Relaxed structures: amorphous SiO2/HfO2 with an oxide layer of 50% Li and 50% Tc

Each slab has the added oxide between SiO2 below and HfO2 above. Learned potentials melted, quenched and relaxed it. DFT then relaxed only its middle, for up to 12 steps.

A slab (Hf24Li4O112Si24Tc4), relaxed in r2SCAN:
168
Lattice="10.5 0 0 0 10.5 0 0 0 30" pbc="T T F"
O 7.487 4.775 5.304
O 4.785 4.361 5.414
O 6.222 2.207 5.577
O 9.976 4.324 5.738
O 2.153 3.563 5.774
O 9.567 6.902 5.769
Si 6.265 3.812 5.863
O 1.538 8.068 5.99
O 0.274 1.742 6.063
Si 8.825 5.439 6.067
O 6.051 10.086 6.136
O 8.296 1.01 6.23
O 9.984 9.557 6.159
Si 0.625 3.317 6.308
Si 3.409 4.463 6.296
O 2.889 5.972 6.318
O 4.306 8.141 6.394
Si 10.488 8.053 6.508
Si 6.728 1.001 6.56
Si 9.77 0.587 6.651
Si 2.859 7.511 6.758
Si 5.507 8.925 7.14
O 6.395 3.799 7.483
O 8.242 5.737 7.554
O 6.797 7.999 7.578
O 3.838 4.085 7.831
O 0.604 3.731 7.862
O 6.477 1.127 8.188
O 0.049 7.833 8.159
O 9.853 0.628 8.258
O 2.609 7.785 8.342
Si 7.15 6.618 8.371
Si 5.287 4.387 8.492
O 4.895 9.647 8.458
O 5.663 5.964 8.559
Li 7.539 2.838 9.149
Si 1.286 8.308 9.123
O 1.344 9.932 9.313
Si 5.936 0.011 9.364
Si 0.594 3.556 9.466
Si 0.213 0.545 9.621
O 7.605 6.918 9.838
O 0.877 2.003 9.859
O 5.773 3.671 9.878
O 9.57 3.989 9.931
O 7.341 9.958 9.919
O 1.664 4.505 10.222
O 5.004 0.324 10.628
O 1.139 7.685 10.571
O 9.695 0.202 10.822
Si 8.387 9.794 11.195
Si 6.268 4.085 11.444
O 8.787 8.263 11.405
Si 9.203 4.416 11.5
Si 7.54 6.945 11.489
O 7.815 3.504 11.614
O 6.306 5.656 11.594
O 3.199 8.925 11.682
Si 1.681 4.749 11.865
O 8.795 5.914 11.909
Si 4.144 10.238 11.912
Si 1.937 7.857 12.005
O 2.257 6.222 12.207
O 3.337 1.131 12.253
O 5.247 3.181 12.313
O 0.142 4.267 12.265
O 2.677 3.659 12.51
O 6.634 7.88 12.522
O 7.663 10.308 12.548
Si 3.815 2.591 12.778
Li 9.851 7.472 12.764
O 0.988 8.389 13.143
O 5.144 9.934 13.134
Si 6.641 9.285 13.386
O 9.52 1.762 14.279
O 4.006 2.328 14.383
O 9.139 6.902 14.394
Li 0.546 9.569 14.47
O 0.995 5.447 14.742
O 5.19 6.858 14.755
O 6.998 9.267 14.932
O 1.939 0.396 15.056
Tc 10.056 5.933 15.483
Tc 3.373 1.14 15.587
Tc 9.222 1.319 15.873
O 9.181 4.559 15.934
O 9.406 10.061 15.945
O 4.457 10.43 15.96
O 7.607 1.677 16.399
O 5.273 4.813 16.41
Tc 5.149 6.488 16.383
O 10.436 2.033 16.833
O 10.394 6.994 16.823
O 3.585 7.195 16.821
Hf 7.581 9.179 16.942
O 3.083 2.095 16.959
O 6.593 7.38 16.977
O 6.402 10.092 18.132
O 8.688 8.445 18.431
O 8.789 0.553 18.607
O 8.626 3.042 18.721
O 1.524 5.861 18.71
O 4.948 6.135 18.674
O 1.498 8.381 18.73
O 1.534 0.64 18.777
O 4.981 1.391 18.81
Hf 7.022 1.759 18.761
O 1.482 3.16 18.796
O 8.712 5.854 18.779
Hf 3.121 7.117 18.911
Hf 10.292 7.14 19.015
Hf 3.119 1.952 19.175
Hf 10.337 2.002 19.152
Li 7.089 7.077 19.22
O 6.487 3.523 19.745
O 3.687 8.833 19.857
Hf 5.282 10.017 20.135
Hf 8.462 4.552 20.164
Hf 8.565 9.733 20.212
Hf 1.554 9.774 20.211
O 3.49 3.585 20.251
Hf 1.513 4.587 20.267
Hf 5.129 4.897 20.256
O 6.779 8.755 20.38
O 10.255 8.652 20.473
O 6.986 0.847 20.596
O 10.266 3.46 20.573
O 3.276 0.7 20.733
O 10.351 0.68 20.718
O 10.414 5.984 20.721
O 3.257 6.091 20.695
O 6.859 5.877 20.759
O 1.597 4.825 22.358
O 5.099 4.822 22.357
O 8.594 4.824 22.355
O 1.601 10.075 22.362
O 5.095 10.073 22.356
O 8.596 10.073 22.359
O 1.597 2.103 22.554
O 5.095 2.101 22.555
O 8.597 2.1 22.553
O 1.598 7.353 22.553
O 5.097 7.35 22.55
O 8.598 7.352 22.553
Hf 3.346 0.988 22.844
Hf 6.845 0.988 22.841
Hf 10.347 0.99 22.843
Hf 3.347 6.238 22.839
Hf 6.846 6.238 22.839
Hf 10.346 6.24 22.84
Hf 1.597 3.576 23.943
Hf 5.096 3.576 23.944
Hf 8.595 3.576 23.941
Hf 1.599 8.824 23.945
Hf 5.097 8.825 23.941
Hf 8.597 8.825 23.944
O 3.348 4.871 24.315
O 6.847 4.872 24.317
O 10.344 4.872 24.314
O 3.35 10.12 24.321
O 6.844 10.122 24.315
O 10.346 10.121 24.319
O 3.345 2.429 24.37
O 6.847 2.43 24.365
O 10.346 2.431 24.368
O 3.348 7.677 24.366
O 6.847 7.679 24.365
O 10.348 7.679 24.367

A slab (Hf24Li4O112Si24Tc4), relaxed in r2SCAN:
168
Lattice="10.5 0 0 0 10.5 0 0 0 30" pbc="T T F"
O 8.751 1.072 5.228
O 0.899 1.515 5.345
O 9.747 3.645 5.436
O 7.981 8.925 5.505
O 6.188 0.344 5.706
O 9.071 6.394 5.712
O 3.649 1.097 5.76
Si 9.928 2.061 5.816
Si 7.746 10.481 5.945
O 7.373 4.471 6.084
Si 8.949 4.845 6.217
Si 2.13 1.106 6.343
Si 8.864 7.868 6.387
O 10.311 8.581 6.466
Si 5.07 1.144 6.558
O 5.533 2.681 6.724
O 1.906 10.106 6.92
Si 6.373 3.944 7.235
O 9.815 1.931 7.445
O 2.064 2.247 7.477
O 8.029 0.079 7.551
O 5.334 5.141 7.576
Si 0.784 9.171 7.603
O 9.45 4.824 7.774
O 8.181 7.773 7.872
O 4.922 0.519 8.058
O 1.421 7.861 8.289
Si 9.256 0.728 8.383
O 7.304 3.575 8.528
O 10.433 10.126 8.615
O 3.167 4.187 8.725
Si 4.35 5.271 8.844
Si 2.384 2.801 8.94
O 3.718 6.763 8.924
Si 8.534 4.499 9.083
Si 2.28 7.26 9.494
Si 8.064 7.47 9.453
Si 4.611 0.855 9.61
O 7.949 5.888 9.636
O 3.228 1.678 9.719
O 8.738 1.224 9.803
O 1.089 3.027 9.833
O 5.258 4.996 10.138
O 5.73 1.819 10.273
O 1.634 5.991 10.282
O 6.743 7.99 10.281
O 9.333 8.1 10.277
O 9.3 3.948 10.376
O 4.469 10.027 10.525
O 2.311 8.418 10.61
Si 0.142 3.37 11.079
Si 8.815 1.228 11.429
Si 5.068 4.967 11.73
O 10.167 2.024 11.841
Si 1.968 5.566 11.834
Si 9.312 8.702 11.8
Si 5.946 2.055 11.878
Si 6.581 7.706 11.883
O 8.741 10.194 11.902
O 3.49 5.061 12.026
O 7.537 1.933 12.089
O 0.876 4.399 12.105
Si 1.896 8.438 12.181
Si 4.493 9.955 12.166
O 5.577 3.57 12.309
O 5.999 6.22 12.296
O 0.318 8.802 12.37
O 8.107 7.796 12.544
O 5.628 8.826 12.542
O 5.011 0.932 12.606
O 1.929 6.908 12.747
O 3.036 9.46 12.757
Li 7.403 5.973 13.997
O 8.175 4.462 14.629
O 9.073 1.722 14.741
O 6.422 2.269 14.678
Li 6.42 9.12 14.965
O 4.932 10.113 14.984
O 2.775 1.371 15.205
Tc 7.909 2.832 15.25
O 6.302 7.191 15.177
Tc 3.687 0.237 16.032
O 9.623 8.885 16.202
O 5.681 4.783 16.297
O 2.683 9.466 16.454
O 0.145 3.548 16.709
Tc 5.986 6.362 16.685
O 7.766 2.814 16.994
O 0.441 0.647 17.052
O 4.4 0.946 17.425
Tc 9.676 10.032 17.429
O 8.12 0.268 17.502
O 7.454 6.499 17.538
Li 9.434 4.637 17.6
O 4.69 6.982 17.632
Hf 0.763 2.575 18.146
O 9.821 6.258 18.466
O 10.034 9.277 18.948
Hf 7.621 2.009 19.034
O 2.606 2.481 19.117
O 5.812 2.881 19.164
O 8.338 4.064 19.224
O 9.732 1.727 19.293
O 2.74 5.122 19.403
O 6.236 0.362 19.499
O 0.427 4.053 19.47
O 2.777 10.479 19.528
O 6.099 5.617 19.619
Hf 4.32 1.352 19.651
Hf 0.871 6.106 19.72
Hf 8.188 6.176 19.708
Hf 4.232 6.373 19.836
O 2.299 7.556 19.919
O 7.606 8.12 20.147
Li 1.085 0.903 20.344
O 4.688 8.123 20.668
O 9.883 7.089 20.804
Hf 2.433 3.651 20.925
Hf 6.122 3.939 20.917
Hf 2.824 9.188 20.944
Hf 6.264 9.443 20.927
O 7.728 2.471 21.035
Hf 9.629 3.372 20.998
O 4.295 2.71 21.149
Hf 9.541 8.992 21.053
O 0.892 2.417 21.41
O 0.854 9.891 21.389
O 4.463 0.008 21.451
O 0.986 5.142 21.526
O 7.98 5.108 21.477
O 4.391 5.231 21.473
O 8.038 10.26 21.524
O 2.671 3.9 23.125
O 6.172 3.901 23.123
O 9.679 3.907 23.128
O 2.673 9.152 23.121
O 6.177 9.15 23.121
O 9.671 9.156 23.123
O 2.674 1.177 23.317
O 6.176 1.177 23.317
O 9.674 1.185 23.314
O 2.674 6.426 23.319
O 6.176 6.427 23.318
O 9.676 6.433 23.317
Hf 0.922 0.066 23.603
Hf 4.424 0.064 23.605
Hf 7.926 0.065 23.606
Hf 0.924 5.314 23.612
Hf 4.424 5.313 23.608
Hf 7.926 5.316 23.607
Hf 2.673 2.649 24.708
Hf 6.175 2.648 24.706
Hf 9.675 2.65 24.709
Hf 2.675 7.9 24.705
Hf 6.176 7.9 24.706
Hf 9.675 7.903 24.707
O 0.922 1.501 25.132
O 4.425 1.501 25.131
O 7.926 1.501 25.134
O 0.924 3.944 25.088
O 4.423 3.942 25.081
O 7.922 3.942 25.078
O 0.924 6.754 25.135
O 4.425 6.752 25.132
O 7.926 6.752 25.134
O 0.923 9.195 25.076
O 4.424 9.193 25.077
O 7.923 9.193 25.081

A slab (Hf24Li4O112Si24Tc4), relaxed in r2SCAN:
168
Lattice="10.5 0 0 0 10.5 0 0 0 31" pbc="T T F"
O 8.5 3.417 5.387
O 6.526 1.433 5.905
Si 7.221 2.867 6.307
O 3.839 0.305 6.475
O 5.876 3.805 6.519
Si 9.366 3.855 6.776
Si 5.399 0.698 6.872
O 9.153 5.465 6.929
O 0.466 3.497 6.996
O 6.089 9.77 7.139
O 1.533 9.385 7.326
Si 2.679 0.043 7.623
O 3.312 3.668 7.62
O 8.234 2.994 7.659
O 7.688 7.738 7.717
Si 4.943 3.433 7.83
O 1.906 1.447 7.855
Si 1.785 3.06 7.922
Si 8.811 6.591 8.05
O 5.182 1.82 8.062
O 10.291 7.312 8.242
Si 6.584 8.789 8.307
Si 1.046 8.331 8.505
O 2.461 7.602 8.948
O 5.242 8.067 8.929
O 5.672 4.279 9.01
O 3.459 9.999 8.969
O 8.081 5.749 9.247
O 1.367 3.552 9.418
O 7.314 9.8 9.356
Si 3.756 8.474 9.501
O 0.505 9.265 9.719
Si 6.801 4.989 10.02
Li 6.829 2.166 10.94
Si 7.621 9.598 10.948
Si 1.258 3.756 11.016
O 7.659 4.011 11.056
O 5.756 5.72 11.059
O 3.87 8.352 11.108
O 8.948 8.733 11.233
Si 0.031 9.113 11.228
O 4.973 2.136 11.311
O 0.976 5.335 11.274
O 3.077 0.426 11.367
O 2.755 3.317 11.524
O 7.838 0.579 11.594
O 0.196 2.661 11.598
O 6.37 8.877 11.605
O 0.911 7.944 11.83
O 0.331 0.024 11.869
Tc 3.527 1.774 12.213
Si 4.963 8.508 12.31
Si 1.069 6.498 12.453
Si 0.365 1.411 12.666
Si 7.83 4.015 12.744
Si 5.454 5.65 12.693
O 7.253 2.54 12.995
O 5.163 7.154 13.138
Si 7.942 1.103 13.174
O 1.844 1.577 13.286
O 4.266 4.699 13.32
O 6.866 5.156 13.3
O 2.476 6.481 13.254
O 4.591 9.631 13.386
O 9.247 4.056 13.492
O 10.386 6.295 13.542
O 9.495 1.27 13.576
O 1.44 4.215 13.649
O 4.479 1.611 13.795
O 6.889 0.248 14.018
Si 2.823 5.077 14.037
Si 10.49 4.812 14.213
Si 5.274 0.259 14.349
O 0.068 9.367 15.501
O 2.807 5.019 15.649
O 6.915 3.405 15.656
O 0.114 4.77 15.809
O 5.037 0.149 15.886
O 7.269 5.997 16.447
Si 1.514 5.055 16.75
O 7.506 0.561 16.795
O 10.327 1.124 16.991
Tc 7.016 4.417 17.011
Tc 10.465 9.929 17.086
O 1.49 6.492 17.393
Tc 6.02 0.314 17.594
O 1.5 3.874 17.83
O 5.484 4.335 17.832
O 9.08 9.148 17.834
Li 10.346 2.834 17.851
O 8.451 3.909 17.918
O 5.282 9.194 17.946
O 1.432 9.448 17.872
O 5.24 1.718 18.044
Li 3.105 6.799 18.312
Li 10.479 6.75 18.408
O 6.834 0.116 19.427
O 3.394 5.338 19.627
O 10.299 5.322 19.7
O 10.393 0.019 19.769
O 10.333 2.792 19.778
O 6.93 5.336 19.771
O 3.347 7.992 19.77
O 10.394 7.995 19.82
O 3.354 10.494 19.814
O 3.385 2.845 19.868
O 6.859 2.834 19.87
O 6.888 8.139 19.91
Hf 1.651 4.059 19.97
Hf 5.116 4.097 20.06
Hf 5.056 9.265 20.113
Hf 8.659 9.283 20.058
Hf 1.632 9.378 20.137
Hf 8.61 4.112 20.153
Hf 3.372 1.43 21.298
Hf 10.366 1.432 21.284
Hf 6.853 1.464 21.304
Hf 3.359 6.63 21.297
Hf 10.381 6.634 21.333
Hf 6.887 6.673 21.305
O 8.534 0.274 21.425
O 5.192 0.27 21.48
O 1.631 5.503 21.462
O 5.111 5.515 21.519
O 1.606 0.292 21.588
O 8.634 5.528 21.627
O 1.587 2.802 21.706
O 8.677 8.063 21.745
O 5.121 2.81 21.758
O 8.635 2.799 21.771
O 5.07 8.028 21.757
O 1.638 8.052 21.753
O 3.371 1.643 23.436
O 6.867 1.647 23.439
O 10.373 1.65 23.434
O 3.372 6.894 23.427
O 6.872 6.898 23.431
O 10.371 6.9 23.435
O 3.371 4.168 23.623
O 6.873 4.173 23.626
O 10.37 4.177 23.632
O 3.373 9.421 23.629
O 6.874 9.426 23.624
O 10.373 9.426 23.621
Hf 1.619 3.058 23.918
Hf 5.122 3.054 23.917
Hf 8.622 3.06 23.919
Hf 1.622 8.308 23.913
Hf 5.123 8.308 23.913
Hf 8.623 8.309 23.914
Hf 3.373 0.392 25.02
Hf 6.873 0.391 25.019
Hf 10.374 0.393 25.016
Hf 3.373 5.642 25.011
Hf 6.873 5.644 25.014
Hf 10.373 5.647 25.02
O 1.618 1.685 25.392
O 5.118 1.687 25.396
O 8.624 1.685 25.39
O 1.624 4.496 25.443
O 5.122 4.495 25.437
O 8.62 4.497 25.448
O 1.624 6.937 25.386
O 5.121 6.936 25.385
O 8.622 6.939 25.387
O 1.621 9.743 25.442
O 5.125 9.745 25.441
O 8.623 9.744 25.442

A slab (Hf24Li4O112Si24Tc4), relaxed in r2SCAN:
168
Lattice="10.5 0 0 0 10.5 0 0 0 30" pbc="T T F"
O 1.021 2.878 5.327
O 8.848 3.365 5.307
O 9.662 0.844 5.457
O 3.728 3.622 5.492
O 1.872 5.429 5.514
O 8.555 5.945 5.536
O 8.934 8.699 5.454
O 5.6 1.878 5.795
Si 10.038 2.383 5.847
O 6.349 4.383 5.789
Si 2.183 3.877 5.922
Si 7.954 4.515 6.053
O 3.03 7.819 6.141
Si 5.149 3.364 6.24
Si 8.817 10.15 6.189
Si 9.135 7.288 6.256
O 4.617 9.996 6.309
O 7.244 10.468 6.306
O 0.26 7.228 6.433
Si 1.817 6.752 6.469
Si 5.798 0.552 6.685
Si 4.233 8.568 6.976
O 5.679 7.827 7.171
O 10.024 2.492 7.475
O 2.139 3.711 7.543
O 8.223 7.359 7.615
O 8.171 4.303 7.668
O 9.385 9.998 7.69
O 4.959 3.397 7.868
O 2.187 6.271 7.98
O 5.723 0.973 8.268
Si 6.803 7.678 8.34
Si 9.48 3.697 8.416
O 0.044 4.913 8.519
O 3.749 8.803 8.49
O 1.15 9.013 8.488
Si 1.66 4.864 8.575
Si 10.202 9.527 8.972
Si 5.301 2.334 9.061
O 6.272 6.504 9.341
Si 2.453 8.814 9.411
O 7.075 8.943 9.385
O 9.307 3.145 9.909
O 9.511 8.343 9.87
O 10.361 0.286 9.982
O 6.514 2.915 9.98
O 4.082 2.074 10.118
O 2.167 4.592 10.058
O 2.342 7.497 10.333
O 2.545 10.056 10.431
Si 8.109 8.673 10.656
Si 6.112 6.557 10.965
Si 9.513 3.205 11.512
Si 6.529 3.51 11.502
O 6.112 5.062 11.526
O 4.696 7.155 11.467
O 7.377 7.481 11.488
Si 10.011 0.242 11.561
Si 1.863 4.498 11.649
Si 3.103 7.244 11.741
O 8.606 9.873 11.676
Si 3.912 2.177 11.751
O 0.262 4.202 11.892
Si 2.412 10.052 12.041
O 9.855 1.74 12.099
O 2.77 3.258 12.14
O 8.036 3.511 12.112
O 5.382 2.655 12.307
O 2.401 5.892 12.32
O 3.387 0.789 12.442
O 0.797 10.165 12.424
O 2.881 8.604 12.624
O 8.092 5.924 14.415
O 7.33 1.05 14.722
O 2.331 4.294 14.779
Li 0.075 9.644 14.84
O 2.26 1.547 15.068
O 9.151 8.371 15.19
O 1.552 8.479 15.213
O 4.284 8.284 15.261
Tc 8.854 6.745 15.672
O 9.849 0.723 15.868
Tc 2.153 3.029 15.871
O 10.331 5.973 16.054
Tc 8.162 1.04 16.173
Tc 2.918 8.337 16.231
O 0.608 3.117 16.663
O 7.937 2.564 16.977
O 3.373 3.157 17.128
O 7.845 6.649 17.09
O 2.847 6.841 17.127
O 7.595 10.239 17.149
O 2.959 9.786 17.187
Li 0.187 1.393 17.61
Li 0.131 4.79 17.601
Li 5.203 4.541 17.668
O 1.517 1.299 18.919
O 6.711 4.715 18.9
O 1.505 4.799 18.947
O 9.328 1.27 18.962
O 9.278 4.771 18.98
O 6.806 1.295 19.135
O 4.028 4.82 19.076
O 1.51 8.296 19.054
O 6.758 8.286 19.071
O 9.232 8.283 19.072
O 3.991 1.294 19.167
O 3.994 8.277 19.161
Hf 7.933 6.566 19.314
Hf 2.747 3.025 19.375
Hf 7.918 3.022 19.352
Hf 2.693 6.571 19.39
Hf 2.735 10.034 19.398
Hf 7.894 9.994 19.393
Hf 0.113 1.284 20.55
Hf 0.103 8.293 20.544
Hf 5.378 1.284 20.613
Hf 0.105 4.788 20.553
Hf 5.371 4.788 20.607
Hf 5.366 8.27 20.599
O 1.242 3.034 20.766
O 6.503 3.073 20.839
O 1.226 6.519 20.811
O 6.503 6.488 20.779
O 1.237 10.072 20.799
O 6.482 10.021 20.863
O 9.195 3.024 20.973
O 3.952 3.076 21.031
O 3.952 6.513 21.044
O 9.195 6.501 20.976
O 9.202 10.066 20.998
O 3.963 10.031 21.053
O 5.098 1.289 22.714
O 10.345 1.286 22.694
O 5.096 4.788 22.713
O 10.346 4.781 22.698
O 5.099 8.283 22.712
O 10.346 8.287 22.696
O 2.57 1.285 22.901
O 7.817 1.282 22.898
O 2.572 4.782 22.904
O 7.817 4.784 22.891
O 2.573 8.287 22.903
O 7.818 8.282 22.888
Hf 3.688 3.033 23.199
Hf 8.935 3.034 23.176
Hf 3.689 6.535 23.197
Hf 8.936 6.533 23.176
Hf 3.686 10.036 23.196
Hf 8.934 10.033 23.175
Hf 1.093 1.283 24.284
Hf 6.353 1.281 24.295
Hf 1.098 4.78 24.286
Hf 6.353 4.783 24.293
Hf 1.097 8.284 24.284
Hf 6.355 8.28 24.291
O 10.302 10.039 24.65
O 2.245 3.03 24.72
O 5.059 3.037 24.673
O 7.501 3.034 24.709
O 10.303 3.032 24.651
O 2.244 6.533 24.713
O 5.057 6.534 24.672
O 7.502 6.533 24.707
O 10.304 6.534 24.65
O 2.243 10.034 24.717
O 5.057 10.036 24.668
O 7.501 10.027 24.709

A slab (Hf24Li4O112Si24Tc4), relaxed in r2SCAN:
168
Lattice="10.5 0 0 0 10.5 0 0 0 30" pbc="T T F"
O 0.058 4.29 5.146
O 0.013 8.662 5.138
O 8.322 10.027 5.217
O 9.067 2.102 5.254
O 1.52 6.485 5.388
O 8.272 7.332 5.411
O 6.614 1.457 5.535
O 2.605 4.09 5.511
O 2.578 8.879 5.477
O 8.034 4.657 5.608
Si 9.26 3.594 5.815
Si 9.034 8.709 5.787
Si 8.101 0.973 5.89
Si 1.323 4.971 5.885
Si 1.286 8.006 5.866
O 4.821 10.1 5.901
O 4.25 2.17 5.995
O 4.728 7.453 6.032
O 4.949 4.838 6.333
Si 3.943 8.838 6.328
Si 5.319 1.043 6.391
Si 3.852 3.66 6.423
Si 8.076 6.075 6.415
Si 5.199 6.271 7.038
O 6.773 6.34 7.299
O 9.481 3.463 7.432
O 9.126 8.83 7.412
O 8.233 0.871 7.513
O 1.112 4.947 7.513
O 9.29 6.03 7.496
O 1.049 8.034 7.479
O 3.565 8.89 7.907
O 5.707 0.946 7.981
O 3.523 3.583 7.983
Si 10.117 4.784 8.136
Si 10.39 8.672 8.414
O 4.507 6.543 8.485
Si 7.152 0.854 8.732
O 1.491 1.993 8.76
O 0.402 10.095 8.976
Si 2.759 2.915 9.178
Si 3.838 7.88 9.154
O 7.366 10.072 9.605
Si 0.686 0.968 9.728
O 7.341 2.152 9.743
O 10.047 4.717 9.716
O 10.022 7.767 9.706
O 3.74 1.994 10.104
O 2.242 4.105 10.141
O 2.588 7.335 10.053
O 9.882 1.709 10.261
O 4.707 8.734 10.265
Li 6.919 8.869 10.749
Si 8.444 2.055 10.911
O 1.645 0.697 11.034
Si 9.64 4.687 11.278
Si 9.89 7.615 11.305
Si 3.058 1.384 11.435
O 8.538 3.553 11.571
O 9.147 6.198 11.64
Si 2.049 4.199 11.723
Si 2.377 7.146 11.663
Si 4.482 9.176 11.848
O 9.029 8.865 11.898
O 0.846 7.532 11.997
O 3.991 0.237 12.076
O 8.211 0.963 12.098
O 0.482 4.276 12.117
O 2.707 5.618 12.175
O 2.693 2.777 12.361
O 3.337 8.186 12.438
O 5.92 8.924 12.496
Si 8.819 10.181 12.864
O 10.127 0.029 13.724
O 6.98 6.834 13.72
O 7.713 9.738 13.992
Li 2.749 2.663 14.266
O 4.611 2.121 14.358
Tc 6.602 8.309 14.383
O 4.976 8.342 14.851
O 4.608 5.522 15.044
O 1.343 1.78 15.284
Hf 0.104 0.175 15.636
O 2.359 3.991 15.751
O 5.78 0.121 15.928
Tc 5.283 1.751 15.881
O 7.397 8.164 16.002
O 0.997 9.06 16.024
O 6.603 2.747 16.182
O 2.38 6.672 16.319
O 8.836 0.14 16.54
O 10.223 3.824 16.485
Tc 3.949 5.9 16.532
Tc 1.2 3.058 16.639
O 3.978 1.931 17.052
Li 4.718 9.204 17.134
O 4.906 7.105 17.253
O 0.577 1.415 17.622
O 4.202 4.525 17.583
Hf 1.56 8.141 17.691
Hf 8.071 9.215 17.683
Li 9.17 1.491 17.832
O 2.987 9.435 18.009
O 9.943 8.495 18.2
O 1.817 3.424 18.3
O 6.166 9.358 18.344
O 2.272 6.345 18.934
Hf 4.086 2.91 19.002
O 5.948 2.38 19.083
O 8.497 0.095 19.29
O 9.437 5.529 19.366
O 9.299 2.539 19.456
O 1.305 8.609 19.711
O 2.877 1.478 19.814
Hf 0.69 2.19 19.789
O 7.993 8.065 19.788
Hf 2.757 9.912 20.03
Hf 7.525 1.802 20.131
Hf 0.701 5.878 20.162
O 4.128 8.424 20.221
Hf 6.107 8.857 20.224
Hf 9.858 9.099 20.199
O 4.081 4.343 20.303
O 5.95 6.698 20.361
Hf 7.905 6.028 20.514
Hf 3.888 6.295 20.485
O 0.72 0.276 20.687
O 1.197 3.949 20.721
O 6.192 0.291 20.84
O 7.079 4.206 21.115
O 10.206 7.419 21.195
O 2.189 6.532 21.526
O 7.936 1.693 22.076
O 2.949 9.927 22.149
O 0.054 2.13 22.219
O 10.208 5.332 22.371
O 7.972 6.48 22.439
O 8.144 9.311 22.495
O 4.555 5.694 22.555
O 5.46 9.069 22.636
Hf 1.348 0.518 22.836
Hf 1.063 3.863 22.801
Hf 6.047 4.176 22.822
Hf 6.489 0.414 22.904
O 5.352 2.254 22.977
Hf 0.955 7.125 23.058
O 0.497 9.094 23.173
O 2.375 2.414 23.328
Hf 6.626 7.598 23.584
Hf 9.046 2.099 23.746
O 1.991 5.32 23.807
O 7.68 3.594 23.868
Hf 8.835 5.407 23.964
Hf 3.834 9.234 24.039
Hf 9.219 9.378 24.205
O 6.557 5.67 24.27
O 2.538 7.648 24.265
O 7.869 0.556 24.412
O 10.367 0.65 24.357
Hf 3.961 2.005 24.41
O 10.143 3.788 24.389
Hf 3.845 5.907 24.37
O 9.918 7.067 24.45
O 5.153 0.315 24.53
O 2.64 0.296 24.569
O 4.923 7.62 24.803
O 4.292 3.955 24.884
O 7.685 8.356 24.977
